Relaxed surfaces of OSrPb3 (P4/nmm)

Miller indices refer to the conventional cell with roughly a = 3.5 Å, c = 20.0 Å. A slab's termination, or an adsorbate's site, needn't be the most stable one. Unless it was free, the lattice is the bulk crystal's, which may come from another functional.

A (001) slab (2 O, 6 Pb and 2 Sr atoms), relaxed in r2SCAN with the first 4 atoms held:
10
Lattice="3.5525 0 0 0 3.5525 0 0 0 33.2069" pbc="T T F"
Pb 2.664 2.664 13.261
Pb 0.888 0.888 15.651
Pb 2.664 2.664 18.171
Pb 0.888 0.888 20.596
Sr 2.664 2.664 7.736
O 0.888 0.888 7.845
O 2.664 2.664 10.208
Sr 0.888 0.888 10.338
Pb 2.664 2.664 23.173
Pb 0.888 0.888 25.416
